Relaxed point defects in SmBiOS2 (P4/nmm)

Each is one defect in a periodic cell, named by the atoms that it adds and removes. Nearby atoms may have rearranged, and its site needn't be the most stable one. Unless it was free, the lattice is the bulk crystal's, which may come from another functional.

S in place of one Sm atom (Bi16O16S33Sm15, charge -1), loosely relaxed in r2SCAN+rVV10:
80
Lattice="7.902 7.902 0 -7.902 7.902 0 0 0 13.9389" pbc="T T T"
O -1.013 4.956 0.013
O 2.987 4.961 0.032
O -2.939 6.88 0.01
O 0.987 6.906 0.032
O -0.992 8.882 0.033
O 4.972 10.818 0.022
O -2.935 10.882 0.031
O 2.923 12.867 0.02
O 2.971 8.883 0.054
O 0.988 10.866 0.051
S -7.16 8.639 0.329
Sm -2.964 4.932 1.215
Sm 0.984 4.893 1.204
Sm -3.005 8.878 1.204
Sm 0.976 8.872 1.222
Sm 4.944 8.867 1.241
Sm -2.955 12.839 1.207
Sm 0.973 12.84 1.239
S -1.079 3.014 2.606
S 3.038 3.041 2.597
S -4.886 6.818 2.604
S -0.982 6.919 2.623
S 2.97 6.952 2.622
S 2.941 10.843 2.62
S -0.952 10.87 2.621
S -1.078 14.723 2.622
Bi -0.993 2.966 5.073
Bi 2.948 2.964 5.062
Bi -4.954 6.924 5.069
Bi -1.009 6.91 5.121
Bi 2.963 6.918 5.128
Bi 6.908 6.919 5.088
Bi -1.006 10.881 5.126
Bi 2.962 10.876 5.13
S 0.968 0.988 5.45
S 0.969 4.952 5.459
S -2.978 8.895 5.46
S 0.97 8.897 5.512
S 4.912 8.898 5.501
S 0.966 12.839 5.495
S -2.983 4.943 5.586
S 4.916 4.941 5.588
S -1.056 2.963 8.504
S 2.895 2.964 8.497
S -5.005 6.903 8.502
S -1.057 6.911 8.469
S 2.891 6.924 8.478
S 6.839 6.908 8.521
S -1.058 10.869 8.479
S 2.886 10.863 8.486
Bi -2.949 4.936 8.83
Bi 1.005 4.937 8.811
Bi -6.9 8.886 8.849
Bi -2.947 8.887 8.807
Bi 1.004 8.892 8.85
Bi 4.962 8.891 8.836
Bi -2.964 12.828 8.809
Bi 1.01 12.844 8.834
S 0.984 4.975 11.311
S -2.915 8.878 11.309
S -2.992 12.803 11.339
S 0.99 12.823 11.348
S -2.96 4.928 11.354
S -6.923 8.863 11.369
S 1.013 8.903 11.366
S 4.939 8.883 11.354
Sm -1.101 14.696 12.607
Sm -0.966 3.038 12.739
Sm -4.855 6.929 12.734
Sm -0.977 6.917 12.788
Sm 2.945 6.908 12.797
Sm -4.96 10.837 12.818
Sm -0.988 10.838 12.797
Sm 2.964 10.858 12.818
O 0.951 3.125 13.83
O -4.767 8.846 13.825
O 4.963 6.936 13.919
O 7.001 8.789 13.934
O -0.958 12.858 13.919
O 0.894 14.898 13.93

S in place of one Bi atom (Bi15O16S33Sm16, charge +1), loosely relaxed in r2SCAN+rVV10:
80
Lattice="7.902 7.902 0 -7.902 7.902 0 0 0 13.9389" pbc="T T T"
O -2.948 2.97 0.002
O -4.916 4.94 0.005
O -0.977 4.94 0.002
O 2.984 4.941 0.004
O -2.942 6.91 0.007
O 1.006 6.912 0.001
O 4.954 6.912 0.001
O -0.969 8.892 0.005
O 2.986 8.891 0.002
O -2.943 10.873 0.008
O 1.006 10.871 0.002
O -0.977 12.844 0.003
Sm -6.904 8.89 1.135
Sm -2.942 4.935 1.202
Sm 1.002 4.93 1.167
Sm -2.947 8.892 1.172
Sm 1.011 8.892 1.187
Sm 4.967 8.892 1.168
Sm -2.943 12.849 1.201
Sm 1.003 12.852 1.166
S -0.969 2.957 2.581
S -4.943 6.93 2.589
S -0.981 6.916 2.594
S 2.969 6.911 2.598
S -4.944 10.851 2.587
S -0.981 10.867 2.593
S 2.97 10.871 2.597
S -0.97 14.824 2.582
Bi 2.92 2.946 5.085
Bi -1.004 2.952 5.096
Bi -4.982 6.931 5.088
Bi -1.008 6.911 5.095
Bi 2.946 6.911 5.105
Bi 6.898 6.924 5.097
Bi -1.009 10.867 5.093
Bi 2.945 10.866 5.1
S -2.984 4.943 5.443
S 4.918 4.926 5.443
S 0.961 0.984 5.495
S 0.973 4.927 5.474
S -2.976 8.886 5.485
S 0.973 8.888 5.467
S 4.921 8.888 5.464
S 0.974 12.845 5.475
S -1.168 3.091 8.462
S 6.736 6.785 8.462
S -1.049 6.856 8.465
S 2.875 6.929 8.477
S -1.052 10.915 8.467
S 2.881 10.852 8.478
S -5.262 7.245 8.62
S -5.272 10.514 8.615
Bi -2.965 4.922 8.818
Bi 0.958 4.929 8.83
Bi 4.931 4.967 8.815
Bi -2.783 8.885 8.836
Bi 1.076 8.886 8.827
Bi 5.009 8.887 8.817
Bi 0.955 12.854 8.831
S -6.495 8.884 9.148
S -6.762 8.89 11.146
S -2.944 4.938 11.325
S 0.99 4.926 11.326
S -2.905 8.893 11.331
S 1.02 8.891 11.335
S 4.983 8.893 11.321
S -2.946 12.844 11.326
S 0.988 12.851 11.328
Sm -1.009 3.001 12.751
Sm -4.886 6.886 12.763
Sm -0.963 6.92 12.773
Sm 2.978 6.922 12.769
Sm -4.887 10.896 12.764
Sm -0.964 10.864 12.774
Sm 2.979 10.861 12.769
Sm -1.009 14.781 12.75
O -0.962 0.989 13.862
O 1.003 2.954 13.871
O -6.898 6.926 13.871
O -4.922 8.891 13.891

Sm in place of one O atom (Bi16O15S32Sm17, charge +5), loosely relaxed in r2SCAN+rVV10:
80
Lattice="7.902 7.902 0 -7.902 7.902 0 0 0 13.9389" pbc="T T T"
O -2.943 2.975 0.069
O -0.845 4.878 0.106
O -2.931 6.889 0.077
O 4.959 6.903 0.069
O -0.933 8.89 0.114
O -2.931 10.89 0.077
O -0.845 12.901 0.106
O 2.969 5.032 0.159
O 0.997 6.951 0.171
O 2.973 8.89 0.184
O 0.997 10.828 0.17
O 2.969 12.746 0.158
Sm 0.961 0.988 1.149
Sm -2.867 4.874 1.34
Sm -2.737 8.89 1.333
Sm 4.99 8.89 1.272
Sm -2.867 12.905 1.34
Sm 1.038 5.107 1.428
Sm 1.033 8.89 1.403
Sm 1.039 12.673 1.427
S -4.931 6.996 2.438
S -4.931 10.783 2.438
S -0.836 2.954 2.488
S -0.836 14.825 2.488
S -0.978 6.935 2.722
S 3.041 6.919 2.708
S -0.977 10.845 2.722
S 3.041 10.86 2.708
Bi -0.999 3.004 5.038
Bi -4.935 6.914 4.964
Bi -4.935 10.866 4.964
Bi -0.999 14.776 5.038
Bi 2.994 6.939 5.232
Bi 2.994 10.84 5.232
S 0.957 0.988 5.256
Bi -0.959 6.931 5.27
Bi -0.959 10.849 5.269
S 1.005 4.928 5.41
S -2.984 4.98 5.359
S -2.984 12.799 5.359
S 1.005 12.852 5.411
S 0.994 8.89 5.542
S 4.979 8.89 5.48
S -3.012 8.89 5.586
S -1.061 3.224 8.085
S -1.061 14.556 8.085
Bi 0.808 0.988 8.22
S 3.013 6.96 8.47
S 3.013 10.819 8.47
S -1.041 6.971 8.566
S -1.041 10.809 8.566
Bi -3.027 4.919 8.682
Bi 4.875 4.958 8.682
Bi 0.924 5.01 8.872
Bi 0.953 8.89 8.919
Bi 0.924 12.769 8.872
Bi -3.072 8.89 8.952
Bi 4.931 8.89 8.997
S 2.677 2.782 9.233
S -5.226 7.095 9.233
S -0.504 0.988 10.523
S -2.803 4.716 11.225
S 5.099 5.161 11.225
S 0.946 5.028 11.399
S 0.872 8.889 11.437
S 0.946 12.751 11.399
S 4.584 8.889 11.483
Sm -6.099 8.889 11.569
S -3.147 8.89 11.553
Sm 3.319 3.543 12.616
Sm -4.583 6.335 12.616
Sm -1.059 2.992 12.782
Sm 6.843 6.886 12.782
Sm -0.888 6.903 12.871
Sm 2.932 7.026 12.872
Sm 2.933 10.753 12.872
Sm -0.888 10.876 12.871
O 1.43 2.388 13.264
O -6.472 7.489 13.264
O -0.949 0.988 13.926

Sm in place of one S atom (Bi16O16S31Sm17, charge +1), loosely relaxed in r2SCAN+rVV10:
80
Lattice="7.902 7.902 0 -7.902 7.902 0 0 0 13.9389" pbc="T T T"
O -2.954 2.973 0.007
O -4.927 4.946 0.007
O -0.999 4.931 0.007
O 2.975 4.931 0.007
O -2.972 6.905 0.007
O 0.988 6.913 0.026
O 4.948 6.905 0.007
O -0.992 8.89 0.023
O 2.969 8.89 0.023
O -2.972 10.874 0.007
O 0.988 10.866 0.027
O -0.998 12.848 0.007
Sm 0.989 0.988 0.76
Sm -2.963 4.939 1.184
Sm 0.989 4.916 1.158
Sm 4.939 4.938 1.184
Sm -2.981 8.89 1.164
Sm 0.988 8.89 1.216
Sm 4.957 8.89 1.165
Sm 0.989 12.864 1.158
S -1.019 6.901 2.604
S 3.001 6.901 2.604
S -1.019 10.878 2.604
S 3.001 10.878 2.604
S -0.849 2.86 2.732
S 2.829 2.857 2.731
S -5.073 7.019 2.731
S -0.849 14.918 2.732
Sm 0.985 0.986 3.755
Bi -1.047 6.96 5.114
Bi 3.03 6.96 5.114
Bi -1.048 10.819 5.114
Bi 3.03 10.819 5.114
Bi -0.885 3.054 5.411
Bi 2.868 3.053 5.402
Bi -5.034 6.823 5.403
S 0.991 8.889 5.44
Bi -0.886 14.724 5.412
S -2.96 4.939 5.483
S -2.959 8.889 5.51
S 4.941 8.89 5.511
S -2.961 12.839 5.483
S 0.992 4.993 5.589
S 0.991 12.785 5.589
S -0.988 2.971 8.512
S 2.951 2.97 8.512
S -4.951 6.907 8.512
S -0.997 6.916 8.462
S 2.96 6.918 8.462
S -0.997 10.863 8.462
S 2.96 10.861 8.462
S -0.988 14.808 8.512
Bi 0.986 0.988 8.779
Bi -2.964 4.939 8.791
Bi 4.937 4.938 8.791
Bi 0.987 4.985 8.842
Bi -2.922 8.89 8.81
Bi 0.987 8.889 8.829
Bi 4.894 8.889 8.811
Bi 0.987 12.794 8.843
S 0.988 0.988 11.255
S -2.965 4.939 11.31
S 4.937 4.938 11.31
S 0.987 4.981 11.341
S -2.927 8.89 11.316
S 0.986 8.89 11.339
S 4.9 8.89 11.317
S 0.987 12.798 11.341
Sm -1.043 3.015 12.673
Sm -4.884 6.861 12.672
Sm 6.859 6.863 12.673
Sm -4.883 10.918 12.672
Sm -0.979 6.924 12.78
Sm 2.956 6.924 12.78
Sm -0.979 10.856 12.781
Sm 2.956 10.856 12.78
O 0.988 3.008 13.779
O -4.893 8.89 13.785
O 6.869 8.89 13.787
O 0.988 14.771 13.779

Sm in place of one S atom (Bi16O16S31Sm17, charge +3), relaxed in r2SCAN+rVV10:
80
Lattice="7.902 7.902 0 -7.902 7.902 0 0 0 13.9389" pbc="T T T"
O -2.955 2.974 0.014
O -4.929 4.948 0.013
O -0.997 4.93 0.013
O 2.973 4.93 0.013
O -2.971 6.904 0.012
O 0.988 6.908 0.021
O 4.947 6.904 0.013
O -0.99 8.889 0.028
O 2.968 8.889 0.027
O -2.971 10.876 0.013
O 0.989 10.872 0.022
O -0.997 12.85 0.013
Sm 0.988 0.989 0.752
Sm -2.963 4.939 1.17
Sm 0.988 4.924 1.153
Sm 4.939 4.939 1.17
Sm -2.984 8.89 1.151
Sm 0.989 8.889 1.196
Sm 4.961 8.889 1.152
Sm 0.988 12.856 1.153
S -0.994 6.88 2.609
S 2.977 6.88 2.61
S -0.995 10.898 2.609
S 2.978 10.899 2.61
S -0.848 2.791 2.77
S -5.062 7.08 2.769
S 7.048 7.077 2.769
S -5.067 10.692 2.77
Sm -6.921 8.877 3.779
Bi -0.891 6.872 5.093
Bi 2.873 6.871 5.095
Bi -0.891 10.909 5.093
Bi 2.873 10.91 5.094
Bi -4.778 6.977 5.438
S 0.994 8.892 5.444
Bi -4.787 10.797 5.435
Bi -1.135 2.902 5.452
S 0.995 4.798 5.507
S -2.955 4.939 5.454
Bi 6.758 6.971 5.455
S -2.789 8.893 5.536
S 4.78 8.894 5.536
S -2.96 12.838 5.454
S 0.994 12.991 5.506
S -0.984 6.899 8.435
S 2.944 6.9 8.433
S -0.984 10.882 8.435
S 2.944 10.88 8.433
S -1.023 2.953 8.458
S -4.921 6.927 8.457
S 6.878 6.925 8.456
S -4.922 10.853 8.458
Bi 0.988 0.988 8.781
Bi -2.967 4.941 8.842
Bi 4.934 4.937 8.841
Bi 0.987 4.985 8.83
Bi 0.988 12.796 8.83
Bi -2.885 8.889 8.856
Bi 0.986 8.889 8.857
Bi 4.849 8.889 8.857
S 0.986 0.988 11.242
S -2.965 4.938 11.334
S 4.938 4.939 11.334
S 0.986 4.966 11.323
S -2.924 8.89 11.341
S 4.899 8.89 11.34
S 0.986 12.813 11.323
S 0.986 8.89 11.353
Sm -1.04 3.018 12.676
Sm 3.016 3.019 12.675
Sm -4.886 6.859 12.675
Sm -1.04 14.761 12.676
Sm -0.978 6.924 12.778
Sm 2.954 6.923 12.778
Sm -0.978 10.856 12.78
Sm 2.954 10.856 12.779
O 0.988 3.009 13.789
O -4.895 8.89 13.782
O 6.87 8.89 13.782
O 0.988 14.771 13.79

Sm in place of one S atom (Bi16O16S31Sm17, charge +5), loosely relaxed in r2SCAN+rVV10:
80
Lattice="7.902 7.902 0 -7.902 7.902 0 0 0 13.9389" pbc="T T T"
O -0.983 8.841 0.008
O 2.968 8.842 0.006
O 0.993 10.84 0.046
O 0.992 14.764 0.028
O 0.99 2.899 0.068
O -0.967 4.916 0.142
O 2.951 4.916 0.144
O -2.885 6.857 0.089
O 0.992 6.855 0.109
O 4.866 6.854 0.097
O -4.928 8.838 0.083
O 6.909 8.84 0.08
O -2.932 10.805 0.06
O 4.915 10.808 0.061
O -0.986 12.728 0.127
O 2.969 12.73 0.122
Sm -6.911 8.827 1.247
Sm 0.992 8.849 1.235
Sm -2.944 4.875 1.304
Sm 0.992 4.899 1.323
Sm -2.919 8.838 1.252
Sm 4.901 8.842 1.254
Sm -2.976 12.772 1.309
Sm 0.993 12.768 1.288
S -4.897 6.842 2.518
S -1.023 14.741 2.517
S -1.047 2.941 2.565
S -4.874 10.839 2.566
S -0.982 6.897 2.731
S 2.961 6.895 2.732
S -0.979 10.79 2.683
S 2.961 10.793 2.682
S -6.918 8.756 4.727
Bi -1.124 3.061 5.018
Bi -4.863 6.823 4.984
Bi -4.802 10.967 5.019
Bi -1.066 14.728 4.982
Bi -0.946 6.892 5.221
Bi 2.918 6.894 5.222
Bi -0.963 10.787 5.168
Bi 2.937 10.786 5.169
S 0.987 12.828 5.429
S 0.985 4.878 5.524
S -2.974 4.904 5.559
S -2.975 8.877 5.585
S 0.986 8.86 5.641
S 4.944 8.876 5.583
S -2.953 12.807 5.558
Bi 0.991 1.48 7.215
S -5.269 7.432 8.013
S 7.231 7.443 8.015
S -1.077 3.297 8.399
S 3.039 3.314 8.395
Bi 0.98 12.731 8.44
Bi -3.175 9.011 8.63
Bi 5.141 9.016 8.634
S -0.937 10.937 8.675
S 2.884 10.932 8.67
S -1.155 7.068 8.785
S 3.093 7.064 8.778
Bi 0.992 5.133 8.94
Bi 0.985 8.919 8.937
Bi -2.986 5.051 8.952
Bi 4.959 5.054 8.958
Sm -6.929 8.08 10.246
S -4.321 8.779 11
S 6.262 8.772 11.009
S 0.982 13.465 11.059
S 0.991 4.786 11.412
S -2.948 4.851 11.432
S 0.988 8.917 11.433
S -2.98 12.752 11.436
Sm -1.015 2.97 12.933
Sm -0.929 6.813 12.857
Sm 2.915 6.812 12.858
Sm -0.972 10.829 12.858
Sm 2.956 10.829 12.856
Sm -4.908 10.87 12.936
Sm -4.846 6.792 12.999
Sm -1.077 14.69 13.007

Sm in place of one S atom (Bi16O16S31Sm17, charge -1), loosely relaxed in r2SCAN+rVV10:
80
Lattice="7.902 7.902 0 -7.902 7.902 0 0 0 13.9389" pbc="T T T"
O -2.953 2.971 0.002
O -4.928 4.947 0.003
O -0.998 4.93 0.002
O 2.973 4.93 0.003
O -2.973 6.905 0.002
O 0.988 6.914 0.027
O 4.949 6.905 0.002
O -0.991 8.889 0.023
O 2.967 8.889 0.024
O -2.973 10.874 0.001
O 0.988 10.865 0.026
O -0.998 12.849 0.002
Sm 0.988 0.987 0.735
Sm -2.963 4.939 1.184
Sm 0.988 4.912 1.16
Sm 4.939 4.938 1.184
Sm -2.986 8.889 1.161
Sm 0.988 8.889 1.222
Sm 4.962 8.889 1.164
Sm 0.987 12.866 1.159
S -1.026 6.89 2.614
S 3.007 6.892 2.614
S -1.026 10.889 2.614
S 3.007 10.888 2.614
S -0.842 2.852 2.734
S 2.833 2.852 2.734
S -5.069 7.026 2.734
S -0.842 14.927 2.734
Sm -6.906 8.891 3.665
Bi -1.054 6.922 5.159
Bi 3.034 6.924 5.158
Bi -1.054 10.857 5.158
Bi 3.034 10.855 5.157
Bi -0.816 2.932 5.431
Bi 2.791 2.927 5.438
Bi -5.112 6.952 5.438
Bi -0.815 14.849 5.431
S 1.002 8.89 5.464
S -2.957 4.949 5.589
S 0.994 5.037 5.643
S -2.96 8.89 5.582
S 4.948 8.89 5.574
S 0.994 12.743 5.642
S -2.956 12.831 5.589
S -0.941 2.999 8.499
S 2.907 3.003 8.502
S -4.994 6.875 8.501
S -1.042 6.955 8.477
S 2.996 6.961 8.477
S -1.041 10.823 8.478
S 2.994 10.817 8.477
S -0.941 14.781 8.498
Bi -2.965 4.939 8.726
Bi 4.938 4.939 8.726
Bi -6.912 8.889 8.71
Bi 0.986 5.008 8.801
Bi -2.962 8.889 8.778
Bi 0.985 8.889 8.789
Bi 4.931 8.889 8.778
Bi 0.986 12.773 8.801
S 0.98 0.988 11.23
S -2.966 4.937 11.29
S 4.936 4.939 11.29
S 0.987 4.986 11.327
S -2.932 8.889 11.313
S 0.985 8.889 11.325
S 4.9 8.89 11.31
S 0.987 12.793 11.327
Sm -1.045 3.018 12.653
Sm -4.881 6.858 12.651
Sm 6.856 6.858 12.652
Sm -4.881 10.921 12.651
Sm -0.981 6.923 12.774
Sm 2.957 6.922 12.774
Sm -0.981 10.856 12.773
Sm 2.957 10.857 12.774
O 0.988 3.011 13.764
O -4.892 8.889 13.768
O 6.865 8.889 13.77
O 0.988 14.768 13.763

Sm in place of one S atom (Bi16O16S31Sm17, charge +2, atomic moments summing to 0.7 μB), relaxed in r2SCAN+rVV10:
80
Lattice="7.902 7.902 0 -7.902 7.902 0 0 0 13.9389" pbc="T T T"
O -2.954 2.973 0.01
O -4.928 4.947 0.011
O -0.997 4.931 0.011
O 2.974 4.931 0.011
O -2.971 6.905 0.01
O 0.988 6.911 0.024
O 4.948 6.904 0.01
O -0.991 8.89 0.024
O 2.968 8.89 0.024
O -2.97 10.875 0.01
O 0.988 10.869 0.024
O -0.997 12.849 0.011
Sm -6.912 8.89 0.755
Sm -2.962 4.939 1.177
Sm 0.989 4.92 1.157
Sm 4.94 4.938 1.176
Sm -2.98 8.89 1.158
Sm 0.989 8.89 1.206
Sm 4.957 8.89 1.159
Sm 0.989 12.859 1.158
S -1.008 6.894 2.606
S 2.99 6.894 2.607
S -1.008 10.885 2.606
S 2.99 10.885 2.607
S -0.848 2.829 2.749
S -5.074 7.05 2.747
S -5.074 10.727 2.747
S -0.849 14.949 2.749
Sm 0.979 0.985 3.763
Bi -0.979 6.931 5.105
Bi 2.961 6.931 5.105
Bi -0.979 10.848 5.105
Bi 2.961 10.848 5.105
Bi -0.997 2.997 5.428
Bi 2.976 2.99 5.414
Bi -4.925 6.886 5.415
S 0.993 8.889 5.445
Bi -0.998 14.781 5.429
S -2.959 4.941 5.467
S 0.994 4.923 5.543
S -2.91 8.889 5.52
S 4.897 8.89 5.521
S -2.96 12.837 5.468
S 0.994 12.856 5.543
S -1.002 2.967 8.484
S 2.961 2.964 8.484
S -4.941 6.913 8.485
S -0.993 6.91 8.45
S 2.954 6.912 8.45
S 6.9 6.911 8.484
S -0.993 10.869 8.451
S 2.954 10.867 8.45
Bi 0.987 0.988 8.784
Bi -2.965 4.94 8.821
Bi 4.937 4.937 8.821
Bi 0.987 4.987 8.837
Bi -2.906 8.89 8.83
Bi 0.986 8.889 8.849
Bi 4.878 8.889 8.83
Bi 0.988 12.792 8.837
S 0.987 0.988 11.252
S -2.965 4.939 11.325
S 4.937 4.939 11.325
S 0.987 4.974 11.332
S -2.926 8.89 11.326
S 4.9 8.89 11.327
S 0.987 12.805 11.332
S 0.987 8.89 11.35
Sm -1.041 3.016 12.675
Sm 3.018 3.017 12.674
Sm -4.884 6.86 12.674
Sm 6.861 6.861 12.675
Sm -0.979 6.924 12.78
Sm 2.955 6.924 12.78
Sm -0.978 10.856 12.779
Sm 2.955 10.856 12.78
O 0.989 3.009 13.785
O -4.892 8.89 13.784
O 6.869 8.89 13.787
O 0.989 14.771 13.785

Sm in place of one S atom (Bi16O16S31Sm17, charge +4, atomic moments summing to 0.7 μB), loosely relaxed in r2SCAN+rVV10:
80
Lattice="7.902 7.902 0 -7.902 7.902 0 0 0 13.9389" pbc="T T T"
O 0.988 10.847 0.037
O 0.988 14.766 0.048
O 0.988 2.909 0.072
O -0.975 4.925 0.146
O 2.95 4.922 0.142
O -2.899 6.863 0.08
O 0.988 6.859 0.095
O 4.87 6.862 0.089
O -4.94 8.849 0.076
O 6.909 8.851 0.085
O -2.941 10.812 0.058
O 4.914 10.815 0.064
O -0.987 12.735 0.123
O 2.961 12.738 0.117
Sm -2.934 8.844 1.249
Sm 0.987 8.852 1.22
Sm -2.954 4.883 1.31
Sm 0.99 4.906 1.322
Sm -6.916 8.834 1.262
Sm 4.905 8.842 1.257
Sm -2.977 12.78 1.312
Sm 0.987 12.772 1.297
S -4.897 6.839 2.518
S -1.043 14.729 2.526
S -1.046 2.945 2.578
S -4.897 10.833 2.582
S -0.982 6.898 2.717
S 2.954 6.894 2.715
S -0.984 10.788 2.678
S 2.954 10.791 2.678
S -6.963 8.654 4.717
Bi -1.099 3.027 5.041
Bi -4.894 6.827 4.992
Bi -1.052 14.724 5.013
Bi -4.817 10.938 5.056
Bi -0.947 6.891 5.21
Bi 2.927 6.887 5.209
Bi -0.973 10.783 5.172
Bi 2.944 10.784 5.174
S 0.988 12.801 5.424
S -2.948 4.881 5.54
S 1.004 4.904 5.533
S -2.982 8.861 5.571
S 0.99 8.856 5.642
S 4.969 8.877 5.568
S -2.975 12.782 5.558
Bi 1.101 1.642 7.218
S -5.259 7.441 8.012
S 7.149 7.261 8.077
S -1.104 3.246 8.388
S 3.103 3.278 8.406
Bi 0.989 12.757 8.458
Bi 5.195 8.969 8.635
Bi -3.182 9 8.653
S 2.907 10.929 8.688
S -0.94 10.963 8.697
S -1.082 7.018 8.801
S 3.03 7.023 8.799
Bi -3 5.043 8.934
Bi 1.006 5.129 8.937
Bi 5.024 5.09 8.947
Bi 0.997 8.925 8.928
Sm -6.967 8.145 10.16
S -4.341 8.789 10.991
S 6.266 8.806 11.016
S 0.988 13.535 11.038
S 0.99 4.774 11.413
S -2.963 4.86 11.427
S 0.985 8.925 11.433
S -2.943 12.789 11.442
Sm -1.013 2.979 12.937
Sm -0.94 6.814 12.851
Sm 2.918 6.812 12.852
Sm -0.982 10.839 12.856
Sm 2.958 10.836 12.856
Sm -4.915 10.879 12.93
Sm -4.872 6.804 12.984
Sm -1.061 14.704 12.996
O -0.995 8.845 13.937
O 2.97 8.845 13.937

Bi in place of one O atom (Bi17O15S32Sm16, charge +3), loosely relaxed in r2SCAN+rVV10:
80
Lattice="7.902 7.902 0 -7.902 7.902 0 0 0 13.9389" pbc="T T T"
O -2.923 2.931 0.004
O 4.979 6.946 0.004
O -0.857 0.988 0.323
Bi -5.94 8.89 0.345
Sm -2.954 4.959 1.099
Sm 1.07 4.956 1.077
Sm -2.743 8.89 1.148
Sm 1.032 8.889 1.142
Sm -2.954 12.82 1.099
Sm 1.07 12.823 1.077
Sm 4.875 8.89 1.203
S -0.99 6.925 2.529
S -0.99 10.855 2.529
Sm 0.267 0.988 2.611
S 2.849 2.896 2.59
S 2.934 6.883 2.565
S -5.053 6.982 2.59
S 2.934 10.896 2.565
S -1.202 3.18 2.789
S -1.202 14.6 2.789
Bi -1.037 6.938 5.043
Bi -1.037 10.841 5.043
Bi 2.887 2.973 5.131
Bi -5.015 6.905 5.131
Bi 2.875 6.913 5.073
Bi 2.876 10.867 5.073
S 0.85 0.988 5.404
Bi -1.153 3.07 5.38
Bi 6.748 6.807 5.381
S -3.032 8.89 5.407
S 0.952 8.89 5.415
S 4.846 4.866 5.538
S -3.056 5.012 5.538
S 0.937 4.951 5.458
S 4.89 8.89 5.499
S 0.937 12.829 5.457
S -1.028 6.91 8.392
S 2.941 6.928 8.42
S -1.028 10.869 8.392
S 2.941 10.852 8.42
S -1.027 2.96 8.46
S 2.924 2.96 8.505
S -4.978 6.917 8.505
S 6.874 6.918 8.46
Bi -2.902 4.931 8.767
Bi 1.035 4.99 8.752
Bi -6.858 8.89 8.819
Bi -2.897 8.89 8.76
Bi 1.027 8.89 8.775
Bi 4.985 8.89 8.845
Bi -2.903 12.848 8.768
Bi 1.035 12.789 8.752
S -2.83 4.834 11.29
S 1.026 5.008 11.261
S -6.833 8.889 11.343
S -2.955 8.889 11.283
S 1.023 8.89 11.283
S 1.026 12.772 11.261
S -2.829 12.945 11.29
S 5.048 8.889 11.372
Sm 3.116 3.234 12.364
Sm -4.786 6.643 12.365
Sm -0.93 6.898 12.686
Sm 3.016 6.969 12.684
Sm 3.016 10.81 12.684
Sm -0.93 10.881 12.686
Sm -0.941 2.892 12.82
Sm 6.961 6.985 12.821
O 1.207 2.999 13.694
O -6.695 6.879 13.695
O -4.868 4.897 13.812
O 3.034 4.981 13.812
O -3.002 6.976 13.835
O -3.002 10.803 13.834
O -0.941 4.911 13.907
O 1.026 6.914 13.876
O -0.923 8.89 13.864
O 2.98 8.89 13.905
O 1.026 10.865 13.877
O -0.941 12.868 13.907

Bi in place of one O atom (Bi17O15S32Sm16, charge +5), loosely relaxed in r2SCAN+rVV10:
80
Lattice="7.902 7.902 0 -7.902 7.902 0 0 0 13.9389" pbc="T T T"
O -0.962 0.988 0.027
O -2.941 2.981 0.073
O -0.854 4.895 0.097
O 2.99 4.989 0.099
O -2.928 6.932 0.06
O 1.032 6.945 0.139
O 4.962 6.897 0.073
O -0.901 8.889 0.123
O 2.999 8.889 0.14
O -2.928 10.847 0.061
O 1.032 10.834 0.139
O 2.99 12.791 0.097
O -0.853 12.885 0.098
Sm 0.899 0.989 1.282
Sm -2.875 4.903 1.313
Sm 4.974 8.89 1.279
Sm -2.874 12.876 1.314
Sm 1.059 5.086 1.366
Sm -2.711 8.89 1.354
Sm 1.063 8.889 1.372
Sm 1.06 12.693 1.366
S -0.854 2.971 2.521
S -4.933 6.999 2.458
S -4.933 10.781 2.459
S -0.853 14.808 2.521
S -0.947 6.911 2.695
S 3.043 6.899 2.683
S -0.947 10.868 2.695
S 3.043 10.88 2.683
Bi -4.902 6.916 4.98
Bi -4.901 10.863 4.98
Bi -0.992 3.013 5.076
Bi -0.992 14.766 5.075
Bi -0.929 6.921 5.235
Bi 2.996 6.932 5.206
Bi 2.996 10.847 5.206
Bi -0.929 10.858 5.235
S 0.911 0.988 5.367
S 4.866 4.899 5.406
S -3.036 4.978 5.406
S 0.937 4.922 5.457
S -3.072 8.889 5.49
S 0.947 8.889 5.519
S 4.897 8.89 5.456
S 0.937 12.857 5.457
S -1.113 3.117 8.17
S -1.113 14.662 8.17
Bi 0.849 0.988 8.272
S 2.904 6.934 8.449
S 2.904 10.845 8.45
S -1.073 6.923 8.504
S -1.073 10.856 8.504
Bi -3.017 4.928 8.7
Bi 4.885 4.949 8.701
Bi 0.913 4.952 8.896
Bi -2.974 8.889 8.948
Bi 0.937 8.889 8.907
Bi 4.786 8.889 8.868
Bi 0.913 12.827 8.896
S 2.719 2.803 9.175
S -5.183 7.074 9.177
S -0.419 0.988 10.685
S -2.804 4.729 11.244
S 5.099 5.149 11.245
S 0.966 5.002 11.412
S 0.941 8.889 11.422
S 4.602 8.889 11.386
S 0.966 12.778 11.413
S -2.849 8.89 11.482
Bi -6.161 8.892 11.76
Sm 3.35 3.466 12.572
Sm -4.552 6.412 12.571
Sm -1.056 2.997 12.808
Sm -0.868 6.923 12.846
Sm 6.847 6.881 12.809
Sm 2.963 7.009 12.838
Sm 2.963 10.77 12.837
Sm -0.868 10.856 12.846
O 1.372 2.441 13.399
O -6.528 7.441 13.399
